Relaxed structures from a DFT study of V on Si's site at the Si core of the basal 30° Shockley partial in SiC (P63mc)

They can include metastable forms and reference structures, such as a clean host or a free molecule. Learned potentials proposed many of the starting structures, and made any amorphous part.

The defect in the dipole's cell (C448Si447V, charge +2, net moment 1 μB), relaxed in r2SCAN:
896
Lattice="19.1785 -20.1684 -0.681 18.2296 20.1684 0.7312 0 0 12.3107" pbc="T T T"
C 20.705 -0.313 0.025
Si 11.869 0.266 0.045
Si 17.146 0.313 0.036
Si 20.81 -2.202 0.14
C 15.398 -0.329 0.089
C 17.272 -17.953 0.177
Si 20.838 -17.331 0.184
C 20.888 -15.441 0.24
C 20.894 -5.354 0.243
Si 19.101 -4.73 0.23
C 19.05 -2.834 0.162
C 24.425 -2.804 0.193
Si 15.491 -2.218 0.194
Si 26.194 -2.149 0.211
C 15.555 -15.428 0.278
Si 19.117 -14.806 0.251
C 19.141 -12.912 0.285
C 24.502 -12.927 0.308
Si 15.588 -12.281 0.321
Si 20.927 -12.289 0.285
C 15.593 -10.4 0.322
C 20.931 -10.397 0.298
Si 17.37 -9.769 0.299
Si 22.713 -9.766 0.319
C 17.362 -7.877 0.282
C 22.704 -7.863 0.315
Si 15.582 -7.258 0.297
Si 20.915 -7.246 0.282
C 15.562 -5.374 0.271
Si 13.781 -4.754 0.31
Si 24.465 -4.705 0.279
C 13.742 -2.862 0.275
Si 10.249 -2.317 0.334
C 13.807 -12.896 0.363
C 10.257 -10.389 0.427
C 26.287 -10.405 0.378
Si 12.037 -9.77 0.374
Si 28.07 -9.773 0.442
C 12.033 -7.891 0.354
Si 10.252 -7.283 0.416
Si 26.281 -7.221 0.386
C 10.248 -5.413 0.419
C 26.275 -5.303 0.356
C 28.065 -7.855 0.465
Si 8.478 -4.783 0.492
Si 29.893 -4.705 0.525
C 8.486 -2.906 0.531
C 31.669 -5.345 0.578
C 29.934 -2.797 0.573
Si 4.998 -2.22 0.642
Si 8.667 0.248 0.587
C 3.217 -2.843 0.655
Si 31.751 -2.19 0.664
C 5.072 -0.327 0.741
C 31.873 -0.291 0.808
Si 3.326 0.313 0.767
Si 35.426 0.327 0.818
Si 30.153 0.372 0.892
C 3.425 2.203 0.864
Si 7.051 2.787 0.931
C 8.848 2.115 0.984
C 30.203 2.256 1.02
Si 33.752 2.857 0.95
C 7.09 4.685 0.989
Si 5.305 5.337 0.957
Si 7.112 7.857 1.034
Si 28.484 2.987 1.149
Si 10.698 5.295 1.117
Si 32.027 5.39 1.068
C 10.69 7.212 1.117
C 28.49 4.832 1.167
Si 26.708 5.431 1.247
C 26.708 7.301 1.235
Si 12.472 7.852 1.2
Si 28.487 7.912 1.174
C 12.464 9.755 1.208
Si 24.925 10.403 1.228
C 24.928 12.282 1.221
Si 12.472 12.921 1.235
C 24.998 2.254 1.335
C 12.498 4.684 1.255
C 23.182 4.755 1.33
Si 16.076 5.351 1.327
Si 21.4 5.377 1.348
C 16.053 7.248 1.28
C 21.384 7.266 1.311
Si 17.827 7.878 1.302
Si 23.151 7.902 1.287
C 17.817 9.768 1.288
C 23.149 9.778 1.265
Si 14.248 10.39 1.254
Si 19.595 10.402 1.289
C 14.251 12.294 1.271
C 19.601 12.295 1.294
Si 17.826 12.916 1.3
Si 23.157 12.911 1.266
C 17.849 14.808 1.328
C 23.172 14.793 1.295
Si 16.08 15.44 1.323
Si 21.409 15.432 1.329
C 14.342 2.191 1.423
C 19.709 2.216 1.438
Si 12.524 2.786 1.352
Si 17.916 2.839 1.432
Si 23.217 2.871 1.386
C 17.867 4.727 1.361
C 16.126 17.338 1.377
Si 17.922 17.965 1.4
Si 19.806 0.322 1.548
Si 25.062 0.359 1.473
C 18 19.861 1.478
C 18.063 -0.321 1.583
C 23.343 -0.299 1.552
Si 14.452 0.299 1.602
C 19.932 -17.958 1.708
Si 18.173 -17.324 1.726
C 16.394 -2.845 1.733
C 21.728 -2.824 1.701
Si 18.148 -2.21 1.69
Si 23.493 -2.188 1.698
C 12.664 -0.351 1.693
C 18.217 -15.437 1.784
Si 16.453 -14.798 1.817
Si 21.795 -14.814 1.789
C 21.819 -12.915 1.822
Si 18.254 -12.286 1.829
Si 23.607 -12.296 1.844
C 18.26 -10.4 1.836
Si 20.039 -9.767 1.834
C 14.694 -7.879 1.845
C 20.029 -7.871 1.823
Si 18.246 -7.252 1.815
C 18.225 -5.364 1.781
C 23.579 -5.337 1.819
Si 16.439 -4.738 1.792
Si 21.777 -4.722 1.776
C 27.202 -2.719 1.816
Si 12.828 -2.233 1.806
C 16.472 -12.909 1.85
Si 12.926 -12.267 1.913
C 12.927 -10.395 1.905
C 23.609 -10.397 1.864
Si 14.703 -9.767 1.864
Si 25.392 -9.766 1.908
C 25.386 -7.851 1.914
Si 12.913 -7.263 1.882
Si 23.594 -7.236 1.858
C 12.894 -5.378 1.865
Si 11.113 -4.756 1.941
Si 27.187 -4.664 1.898
C 11.067 -2.831 1.948
Si 9.364 -9.771 1.975
C 9.361 -7.898 1.96
Si 7.588 -7.274 2.02
Si 28.964 -7.232 2.021
C 7.597 -5.4 2.041
C 28.972 -5.318 2.033
Si 5.837 -4.748 2.099
Si 32.582 -4.725 2.141
Si 7.665 -2.258 2.112
Si 29.047 -2.164 2.113
C 5.875 -2.855 2.156
C 32.629 -2.822 2.199
Si 2.348 -2.208 2.204
Si 34.435 -2.2 2.245
C 7.826 -0.367 2.19
C 2.418 -0.313 2.282
C 34.524 -0.304 2.342
Si 0.669 0.321 2.302
Si 6.026 0.287 2.27
C 29.276 -0.287 2.416
Si 32.778 0.336 2.374
Si 27.635 0.556 2.377
C 6.125 2.175 2.437
Si 4.346 2.82 2.421
C 32.851 2.224 2.48
C 4.395 4.713 2.479
Si 9.781 2.727 2.615
Si 31.11 2.879 2.555
C 9.792 4.646 2.62
C 31.129 4.757 2.611
Si 8.002 5.308 2.553
C 8.008 7.221 2.578
Si 9.793 7.846 2.646
C 27.624 2.374 2.716
Si 29.376 5.428 2.695
C 29.377 7.298 2.706
C 9.787 9.755 2.671
Si 11.569 10.389 2.737
Si 25.851 2.931 2.836
C 25.829 4.794 2.806
Si 13.395 5.329 2.796
C 13.376 7.232 2.755
C 18.721 7.257 2.849
C 24.043 7.284 2.824
Si 15.154 7.866 2.806
Si 20.492 7.888 2.846
Si 25.816 7.909 2.78
C 15.143 9.761 2.8
C 20.485 9.772 2.827
C 25.815 9.778 2.759
Si 16.925 10.395 2.823
Si 22.26 10.406 2.808
C 11.568 12.302 2.76
C 16.93 12.293 2.834
C 22.266 12.292 2.808
Si 15.152 12.915 2.82
Si 20.494 12.917 2.834
C 15.176 14.81 2.847
C 11.608 2.136 2.894
C 22.361 2.23 2.946
C 15.192 4.715 2.866
C 20.529 4.737 2.899
Si 18.743 5.363 2.892
Si 24.051 5.404 2.851
C 20.514 14.803 2.862
Si 18.748 15.437 2.876
C 18.791 17.332 2.931
C 26.067 -0.247 3.04
C 17.04 2.207 2.98
Si 15.238 2.825 2.951
Si 20.574 2.851 2.962
C 15.406 -0.333 3.134
C 20.711 -0.311 3.112
Si 17.15 0.312 3.095
Si 22.451 0.339 3.069
C 19.052 -2.833 3.243
Si 20.813 -2.201 3.22
C 17.273 -17.955 3.255
Si 20.84 -17.331 3.26
C 20.889 -15.441 3.317
Si 19.118 -14.806 3.328
C 15.562 -5.375 3.346
C 20.895 -5.353 3.322
Si 19.101 -4.729 3.309
C 13.743 -2.866 3.332
C 24.448 -2.79 3.267
Si 15.491 -2.221 3.259
Si 26.231 -2.134 3.288
Si 11.792 0.256 3.294
C 15.555 -15.431 3.355
C 13.807 -12.901 3.44
C 19.142 -12.912 3.362
C 24.499 -12.924 3.385
Si 15.588 -12.282 3.397
Si 20.927 -12.289 3.363
C 15.592 -10.401 3.397
C 20.931 -10.398 3.376
Si 17.37 -9.769 3.376
Si 22.713 -9.766 3.397
C 12.032 -7.892 3.432
C 17.361 -7.878 3.359
C 22.704 -7.863 3.392
Si 15.582 -7.259 3.374
Si 20.916 -7.246 3.36
C 26.28 -5.302 3.428
Si 13.782 -4.756 3.383
Si 24.474 -4.698 3.354
C 10.256 -10.39 3.506
C 26.287 -10.405 3.455
Si 12.037 -9.77 3.451
Si 28.07 -9.774 3.519
C 28.065 -7.858 3.542
Si 10.252 -7.284 3.484
Si 26.283 -7.221 3.461
C 10.247 -5.415 3.489
Si 8.475 -4.789 3.581
Si 29.894 -4.713 3.602
C 8.473 -2.916 3.641
Si 10.229 -2.315 3.594
C 31.671 -5.351 3.656
C 3.218 -2.843 3.727
C 29.936 -2.809 3.655
Si 4.999 -2.22 3.712
Si 31.754 -2.194 3.745
C 5.082 -0.326 3.784
Si 3.33 0.313 3.824
Si 8.594 0.263 3.836
C 31.877 -0.295 3.899
Si 35.428 0.324 3.896
Si 30.149 0.363 3.937
C 3.428 2.203 3.938
Si 7.037 2.802 4.016
Si 33.751 2.853 4.024
Si 5.301 5.342 4.035
C 8.812 2.139 4.08
C 30.22 2.243 4.097
C 7.082 4.695 4.069
Si 32.026 5.384 4.143
Si 7.111 7.856 4.111
C 10.219 -0.506 4.157
Si 28.504 2.945 4.218
Si 10.7 5.296 4.191
C 10.691 7.212 4.193
C 12.504 4.689 4.326
C 28.488 4.802 4.252
Si 26.712 5.421 4.324
C 26.71 7.294 4.313
Si 12.473 7.851 4.277
Si 28.487 7.911 4.253
C 12.464 9.754 4.285
C 23.149 9.777 4.343
Si 14.248 10.388 4.332
Si 24.925 10.403 4.305
C 14.252 12.292 4.349
C 24.928 12.282 4.298
Si 12.473 12.918 4.313
Si 23.157 12.911 4.342
C 25.006 2.267 4.409
Si 12.537 2.796 4.423
C 17.865 4.726 4.438
C 23.185 4.755 4.407
Si 16.075 5.349 4.405
Si 21.401 5.378 4.425
C 16.052 7.246 4.358
C 21.385 7.266 4.388
Si 17.826 7.878 4.38
Si 23.152 7.901 4.364
C 17.817 9.767 4.365
Si 19.595 10.401 4.367
C 19.602 12.294 4.372
Si 17.827 12.916 4.378
C 17.85 14.806 4.406
C 23.173 14.793 4.368
Si 16.081 15.437 4.401
Si 21.409 15.433 4.404
Si 25.117 0.39 4.529
C 14.358 2.192 4.495
C 19.706 2.216 4.516
Si 17.913 2.837 4.51
Si 23.218 2.874 4.461
C 16.129 17.335 4.458
Si 17.924 17.964 4.48
C 23.392 -0.292 4.627
Si 19.799 0.322 4.627
C 18.002 19.86 4.56
C 12.848 -0.366 4.75
C 18.047 -0.319 4.662
Si 14.537 0.299 4.664
C 19.936 -17.959 4.785
Si 18.176 -17.325 4.803
C 16.384 -2.841 4.812
C 21.739 -2.818 4.776
Si 18.142 -2.208 4.768
Si 23.508 -2.185 4.772
C 18.218 -15.437 4.862
Si 16.453 -14.799 4.893
Si 21.792 -14.811 4.867
C 16.471 -12.909 4.927
C 21.817 -12.913 4.9
Si 18.254 -12.286 4.907
Si 23.607 -12.296 4.923
C 18.259 -10.4 4.913
C 23.609 -10.397 4.942
Si 14.707 -9.774 4.942
Si 20.038 -9.768 4.912
C 14.704 -7.893 4.922
C 20.028 -7.871 4.9
Si 18.244 -7.252 4.893
Si 23.595 -7.236 4.933
C 12.927 -5.418 4.943
C 18.222 -5.363 4.858
C 23.582 -5.335 4.893
Si 16.434 -4.736 4.871
Si 21.781 -4.719 4.852
C 27.195 -2.736 4.899
Si 12.873 -2.26 4.88
Si 12.926 -12.27 4.99
C 12.927 -10.397 4.982
Si 25.392 -9.766 4.984
C 9.364 -7.89 5.039
C 25.386 -7.852 4.989
Si 12.929 -7.283 4.959
Si 11.153 -4.836 5.015
Si 27.184 -4.677 4.974
C 11.167 -3.007 5.017
Si 9.365 -9.767 5.053
Si 7.587 -7.275 5.099
Si 28.964 -7.237 5.097
C 7.589 -5.404 5.122
C 28.97 -5.327 5.108
Si 5.828 -4.754 5.178
Si 32.583 -4.729 5.217
C 5.842 -2.869 5.236
Si 7.602 -2.25 5.194
Si 29.025 -2.185 5.172
C 32.631 -2.827 5.279
Si 2.356 -2.208 5.282
Si 34.436 -2.203 5.323
C 7.614 -0.357 5.29
C 2.438 -0.313 5.358
C 29.186 -0.279 5.418
C 34.526 -0.306 5.422
Si 0.68 0.319 5.378
Si 5.929 0.303 5.361
Si 32.784 0.334 5.442
C 6.101 2.189 5.518
Si 4.335 2.832 5.501
C 32.855 2.221 5.56
Si 31.116 2.875 5.626
C 4.389 4.721 5.558
Si 8.003 5.308 5.63
Si 9.8 2.74 5.682
C 9.798 4.653 5.697
C 31.129 4.752 5.689
C 8.008 7.221 5.656
Si 9.793 7.845 5.723
C 9.787 9.754 5.749
Si 27.635 0.532 5.838
C 27.604 2.334 5.789
Si 29.376 5.422 5.769
C 13.374 7.23 5.834
C 29.376 7.291 5.782
C 25.816 9.779 5.836
Si 11.569 10.388 5.814
C 11.568 12.3 5.837
C 10.244 -0.515 5.896
Si 25.831 2.932 5.921
C 15.19 4.714 5.947
C 25.829 4.79 5.887
Si 13.393 5.326 5.877
Si 24.049 5.404 5.93
C 18.722 7.257 5.926
C 24.045 7.283 5.902
Si 15.153 7.865 5.884
Si 20.492 7.888 5.924
Si 25.817 7.909 5.857
C 15.143 9.76 5.878
C 20.485 9.772 5.905
Si 16.924 10.395 5.901
Si 22.261 10.406 5.886
C 16.93 12.292 5.912
C 22.267 12.293 5.885
Si 15.153 12.913 5.897
Si 20.495 12.917 5.911
C 15.176 14.808 5.925
C 20.516 14.804 5.94
C 11.639 2.155 5.954
C 22.364 2.231 6.02
Si 15.234 2.824 6.031
Si 20.574 2.851 6.038
C 20.53 4.737 5.975
Si 18.744 5.363 5.969
Si 18.75 15.437 5.954
C 18.796 17.332 6.009
Si 22.462 0.34 6.139
C 17.037 2.207 6.061
C 15.397 -0.329 6.244
C 20.719 -0.31 6.18
C 26.049 -0.27 6.153
Si 11.868 0.266 6.2
Si 17.145 0.313 6.191
C 17.274 -17.954 6.332
Si 20.839 -17.331 6.34
C 19.055 -2.832 6.317
C 24.442 -2.796 6.347
Si 15.49 -2.218 6.349
Si 20.817 -2.2 6.295
C 15.556 -15.431 6.432
C 20.888 -15.441 6.396
Si 19.118 -14.806 6.406
C 19.141 -12.912 6.44
Si 20.927 -12.289 6.441
C 17.361 -7.878 6.438
Si 20.916 -7.245 6.437
C 15.562 -5.374 6.426
C 20.896 -5.352 6.398
Si 19.103 -4.729 6.385
Si 24.47 -4.705 6.432
C 13.742 -2.862 6.43
Si 26.222 -2.172 6.376
C 13.806 -12.904 6.518
C 24.502 -12.927 6.463
Si 15.588 -12.283 6.476
C 15.592 -10.402 6.477
C 20.932 -10.397 6.453
C 26.287 -10.405 6.533
Si 12.036 -9.771 6.53
Si 17.369 -9.77 6.454
Si 22.713 -9.765 6.474
C 12.032 -7.892 6.51
C 22.705 -7.862 6.469
Si 15.581 -7.259 6.452
Si 26.281 -7.227 6.538
C 26.276 -5.311 6.505
Si 13.78 -4.754 6.465
Si 10.249 -2.317 6.489
C 10.257 -10.392 6.582
Si 28.07 -9.775 6.598
C 28.065 -7.858 6.621
Si 10.252 -7.283 6.571
C 10.248 -5.413 6.574
Si 8.478 -4.783 6.647
C 31.669 -5.35 6.734
Si 29.891 -4.718 6.672
C 8.486 -2.906 6.686
C 29.927 -2.812 6.716
Si 8.667 0.248 6.742
C 3.218 -2.844 6.811
Si 4.998 -2.221 6.798
Si 31.746 -2.2 6.815
C 5.073 -0.327 6.896
Si 3.326 0.313 6.923
C 31.857 -0.3 6.959
Si 35.433 0.326 6.968
Si 30.142 0.369 6.999
C 3.426 2.203 7.019
C 8.848 2.115 7.14
Si 7.051 2.787 7.087
Si 33.754 2.855 7.1
C 7.09 4.685 7.145
Si 5.305 5.337 7.112
C 30.21 2.24 7.169
Si 32.026 5.38 7.221
Si 7.112 7.857 7.189
Si 28.5 2.953 7.308
C 28.484 4.801 7.324
Si 10.698 5.295 7.272
C 10.69 7.212 7.273
Si 28.487 7.909 7.33
C 12.498 4.685 7.41
Si 26.707 5.423 7.405
C 16.053 7.248 7.435
C 26.71 7.293 7.391
Si 12.472 7.851 7.355
Si 23.152 7.901 7.442
C 12.464 9.754 7.363
C 17.817 9.767 7.443
C 23.149 9.777 7.42
Si 14.248 10.389 7.41
Si 19.595 10.401 7.444
Si 24.925 10.402 7.383
C 14.251 12.292 7.427
C 19.602 12.294 7.449
C 24.928 12.281 7.376
Si 12.472 12.917 7.39
Si 23.157 12.911 7.421
C 24.997 2.263 7.491
Si 12.524 2.786 7.507
Si 23.21 2.875 7.541
C 17.866 4.727 7.515
C 23.183 4.755 7.486
Si 16.076 5.351 7.482
Si 21.399 5.378 7.503
C 21.384 7.267 7.466
Si 17.827 7.878 7.458
Si 17.826 12.916 7.455
C 17.85 14.806 7.484
C 23.172 14.793 7.45
Si 16.081 15.437 7.479
Si 21.409 15.432 7.484
C 16.129 17.335 7.536
Si 25.084 0.384 7.64
C 14.342 2.191 7.578
C 19.708 2.217 7.591
Si 17.915 2.839 7.586
Si 17.925 17.964 7.557
C 18.005 19.86 7.634
C 18.062 -0.321 7.735
C 23.371 -0.296 7.706
Si 19.805 0.322 7.699
Si 18.148 -2.209 7.843
C 12.664 -0.351 7.848
Si 14.452 0.299 7.756
C 19.932 -17.958 7.864
Si 18.174 -17.324 7.881
C 18.217 -15.437 7.939
Si 21.795 -14.814 7.944
C 18.225 -5.364 7.935
Si 16.439 -4.738 7.947
Si 21.778 -4.72 7.931
C 16.394 -2.845 7.887
C 21.734 -2.82 7.855
Si 23.501 -2.189 7.854
Si 16.453 -14.799 7.971
C 16.472 -12.91 8.005
C 21.819 -12.916 7.977
Si 18.255 -12.287 7.984
Si 23.607 -12.296 7.999
C 18.26 -10.4 7.991
C 23.609 -10.397 8.019
Si 14.702 -9.769 8.019
Si 20.039 -9.767 7.989
C 14.693 -7.88 8
C 20.03 -7.871 7.977
Si 12.912 -7.263 8.037
Si 18.246 -7.252 7.97
Si 23.595 -7.237 8.012
C 12.893 -5.378 8.021
C 23.58 -5.336 7.972
C 27.172 -2.76 7.978
Si 12.828 -2.233 7.961
Si 12.925 -12.272 8.067
C 12.926 -10.398 8.06
Si 9.363 -9.771 8.129
Si 25.392 -9.767 8.063
C 9.361 -7.898 8.115
C 25.386 -7.852 8.069
Si 11.113 -4.756 8.096
Si 27.173 -4.69 8.055
C 11.067 -2.831 8.103
Si 7.588 -7.273 8.175
Si 28.964 -7.235 8.177
C 7.597 -5.4 8.197
C 28.968 -5.318 8.188
Si 28.989 -2.214 8.221
Si 5.837 -4.748 8.255
Si 32.579 -4.725 8.295
C 5.875 -2.855 8.312
Si 7.665 -2.258 8.267
C 7.826 -0.367 8.345
C 32.623 -2.818 8.354
Si 2.348 -2.208 8.361
Si 34.434 -2.2 8.398
C 2.418 -0.313 8.438
C 29.084 -0.329 8.386
Si 6.026 0.287 8.425
C 34.526 -0.303 8.49
Si 0.67 0.321 8.457
Si 32.782 0.345 8.508
C 6.126 2.175 8.593
C 32.852 2.224 8.633
Si 4.346 2.82 8.576
C 4.395 4.713 8.635
Si 31.109 2.863 8.713
Si 8.002 5.308 8.708
C 8.008 7.221 8.733
Si 9.781 2.727 8.77
C 9.792 4.646 8.775
C 31.127 4.747 8.766
Si 9.793 7.846 8.801
C 9.786 9.755 8.827
Si 27.602 0.548 8.872
C 27.6 2.353 8.867
Si 29.374 5.417 8.852
C 13.375 7.232 8.91
C 29.375 7.289 8.858
Si 25.816 7.908 8.936
C 25.815 9.777 8.914
Si 11.569 10.389 8.892
C 11.567 12.301 8.916
C 11.608 2.136 9.049
Si 25.823 2.936 9.005
C 15.192 4.715 9.022
C 25.826 4.794 8.966
Si 13.395 5.329 8.951
Si 18.742 5.364 9.047
Si 24.046 5.405 9.009
C 18.721 7.257 9.004
C 24.043 7.284 8.98
Si 15.153 7.867 8.962
Si 20.491 7.888 9.002
C 15.143 9.762 8.956
C 20.485 9.773 8.983
Si 16.924 10.396 8.979
Si 22.26 10.406 8.963
C 16.929 12.294 8.99
C 22.266 12.292 8.963
Si 15.151 12.915 8.975
Si 20.494 12.917 8.989
C 15.173 14.812 9.003
C 20.514 14.803 9.017
Si 18.748 15.437 9.032
C 17.04 2.207 9.134
C 22.356 2.231 9.098
Si 15.238 2.825 9.106
Si 20.57 2.851 9.116
C 20.528 4.738 9.053
C 18.792 17.332 9.087
C 26.031 -0.266 9.227
Si 17.149 0.312 9.248
Si 22.441 0.338 9.22
C 15.406 -0.333 9.288
C 20.703 -0.312 9.256
C 17.271 -17.953 9.41
Si 20.84 -17.331 9.416
C 19.051 -2.833 9.396
C 24.438 -2.795 9.428
Si 15.491 -2.221 9.414
Si 20.811 -2.201 9.373
Si 11.793 0.255 9.449
C 15.554 -15.43 9.509
C 20.889 -15.441 9.473
Si 19.118 -14.806 9.484
C 19.141 -12.912 9.518
C 24.499 -12.924 9.54
Si 20.927 -12.289 9.518
C 20.931 -10.398 9.531
Si 17.37 -9.77 9.531
C 17.361 -7.878 9.513
C 22.704 -7.863 9.547
Si 15.582 -7.259 9.529
Si 20.916 -7.246 9.515
C 15.563 -5.375 9.5
C 20.895 -5.354 9.476
Si 13.782 -4.756 9.538
Si 19.101 -4.729 9.463
Si 24.468 -4.704 9.513
C 13.743 -2.866 9.486
Si 26.217 -2.162 9.46
C 13.806 -12.901 9.594
Si 15.588 -12.283 9.552
C 15.592 -10.402 9.552
C 26.287 -10.405 9.611
Si 12.037 -9.771 9.605
Si 22.713 -9.766 9.552
C 12.033 -7.892 9.587
Si 10.252 -7.284 9.639
Si 26.28 -7.226 9.619
C 10.247 -5.415 9.644
C 26.274 -5.311 9.589
C 10.256 -10.39 9.659
Si 28.07 -9.774 9.676
C 28.065 -7.856 9.699
Si 8.475 -4.789 9.736
Si 10.229 -2.315 9.75
C 31.663 -5.339 9.812
Si 29.884 -4.701 9.757
C 8.474 -2.916 9.797
C 29.907 -2.765 9.801
C 3.218 -2.843 9.883
Si 5 -2.22 9.867
Si 31.74 -2.193 9.893
C 5.082 -0.326 9.94
C 31.89 -0.284 10.032
Si 3.33 0.313 9.979
Si 8.594 0.263 9.991
Si 35.426 0.327 10.049
V 30.042 0.285 10.115
C 3.428 2.203 10.094
C 8.813 2.139 10.236
Si 7.037 2.802 10.172
Si 33.751 2.856 10.181
C 7.083 4.695 10.224
Si 5.301 5.342 10.191
C 10.219 -0.506 10.312
C 30.217 2.263 10.274
Si 10.7 5.296 10.346
Si 32.025 5.383 10.299
C 10.691 7.212 10.349
Si 7.111 7.857 10.267
Si 28.482 2.937 10.407
C 28.484 4.8 10.404
Si 12.473 7.851 10.433
Si 28.487 7.911 10.406
C 12.464 9.755 10.441
C 12.504 4.689 10.482
Si 26.707 5.424 10.485
C 16.052 7.247 10.513
C 21.383 7.267 10.543
C 26.71 7.296 10.469
Si 17.826 7.878 10.535
Si 23.15 7.903 10.52
C 17.817 9.768 10.521
C 23.149 9.779 10.498
Si 14.247 10.39 10.487
Si 19.595 10.402 10.522
Si 24.925 10.404 10.459
C 14.249 12.296 10.505
C 19.601 12.295 10.527
C 24.928 12.283 10.453
Si 12.469 12.922 10.468
Si 17.826 12.917 10.534
Si 23.157 12.912 10.497
C 23.173 14.793 10.523
C 24.989 2.261 10.567
Si 12.537 2.796 10.579
Si 23.209 2.874 10.618
C 17.865 4.726 10.594
C 23.18 4.756 10.563
Si 16.074 5.35 10.56
Si 21.398 5.379 10.58
C 17.849 14.808 10.561
Si 16.08 15.44 10.557
Si 21.409 15.433 10.56
C 16.126 17.338 10.613
Si 17.923 17.965 10.635
Si 25.065 0.373 10.713
C 14.359 2.192 10.65
C 19.705 2.216 10.671
Si 17.912 2.837 10.665
C 17.999 19.861 10.714
C 18.044 -0.32 10.815
C 23.344 -0.294 10.767
Si 14.538 0.298 10.819
Si 19.795 0.321 10.779
C 19.934 -17.959 10.941
C 21.728 -2.823 10.931
Si 18.141 -2.209 10.922
Si 23.491 -2.184 10.93
C 12.849 -0.366 10.905
Si 18.174 -17.325 10.959
C 18.217 -15.437 11.017
Si 16.452 -14.798 11.05
Si 21.792 -14.81 11.023
Si 18.244 -7.252 11.047
C 18.221 -5.363 11.013
C 23.578 -5.339 11.05
Si 16.434 -4.736 11.025
Si 21.777 -4.722 11.009
C 16.383 -2.842 10.966
Si 12.873 -2.26 11.035
C 16.471 -12.909 11.083
C 21.817 -12.913 11.055
Si 12.926 -12.267 11.144
Si 18.254 -12.286 11.062
Si 23.606 -12.296 11.078
C 12.928 -10.394 11.137
C 18.259 -10.4 11.069
C 23.609 -10.397 11.097
Si 14.708 -9.773 11.097
Si 20.038 -9.768 11.067
Si 25.392 -9.766 11.141
C 14.705 -7.892 11.078
C 20.029 -7.871 11.055
C 25.385 -7.852 11.148
Si 12.93 -7.283 11.114
Si 23.594 -7.238 11.09
C 12.927 -5.418 11.098
Si 27.178 -4.677 11.135
C 27.179 -2.741 11.058
Si 9.365 -9.767 11.207
C 9.364 -7.89 11.194
Si 11.153 -4.836 11.171
C 11.168 -3.007 11.173
Si 7.587 -7.275 11.254
Si 28.964 -7.231 11.254
C 7.589 -5.404 11.277
C 28.969 -5.314 11.266
Si 5.828 -4.754 11.333
Si 7.602 -2.25 11.349
Si 32.579 -4.722 11.373
C 5.842 -2.869 11.391
C 32.623 -2.816 11.428
Si 2.355 -2.208 11.438
Si 28.995 -2.174 11.359
C 7.614 -0.357 11.445
Si 34.431 -2.196 11.475
C 2.436 -0.312 11.514
Si 0.677 0.32 11.534
Si 5.929 0.304 11.516
C 34.518 -0.299 11.571
Si 32.774 0.354 11.612
C 29.087 -0.282 11.691
C 6.101 2.189 11.673
C 32.852 2.232 11.716
Si 4.335 2.832 11.656
C 4.388 4.721 11.713
Si 9.8 2.74 11.838
Si 31.112 2.888 11.801
C 31.131 4.765 11.848
Si 8.004 5.309 11.785
C 8.008 7.222 11.811
C 27.583 2.376 11.948
C 9.798 4.653 11.852
Si 29.376 5.431 11.924
C 29.377 7.299 11.933
Si 9.793 7.846 11.879
C 9.787 9.755 11.904
C 25.819 4.802 12.042
Si 13.393 5.326 12.032
C 13.374 7.23 11.989
Si 15.153 7.866 12.04
Si 25.815 7.911 12.013
C 15.142 9.761 12.033
C 25.816 9.781 11.991
Si 11.569 10.39 11.97
Si 22.261 10.407 12.041
C 11.567 12.303 11.993
C 22.267 12.294 12.04
C 10.245 -0.515 12.051
C 11.639 2.155 12.109
Si 25.826 2.942 12.074
C 15.191 4.714 12.103
C 20.528 4.737 12.131
Si 18.743 5.364 12.125
Si 24.045 5.409 12.086
C 18.721 7.257 12.082
C 24.041 7.287 12.057
Si 20.491 7.889 12.08
C 20.485 9.773 12.06
Si 16.924 10.396 12.056
C 16.928 12.294 12.067
Si 15.151 12.916 12.053
Si 20.494 12.918 12.066
C 15.173 14.813 12.08
C 20.516 14.804 12.095
Si 18.749 15.438 12.109
C 25.928 -0.289 12.239
C 17.038 2.207 12.217
C 22.359 2.23 12.178
Si 15.235 2.824 12.187
Si 20.573 2.851 12.195
C 18.795 17.333 12.164
Si 22.443 0.337 12.293
Si 27.544 0.568 12.33
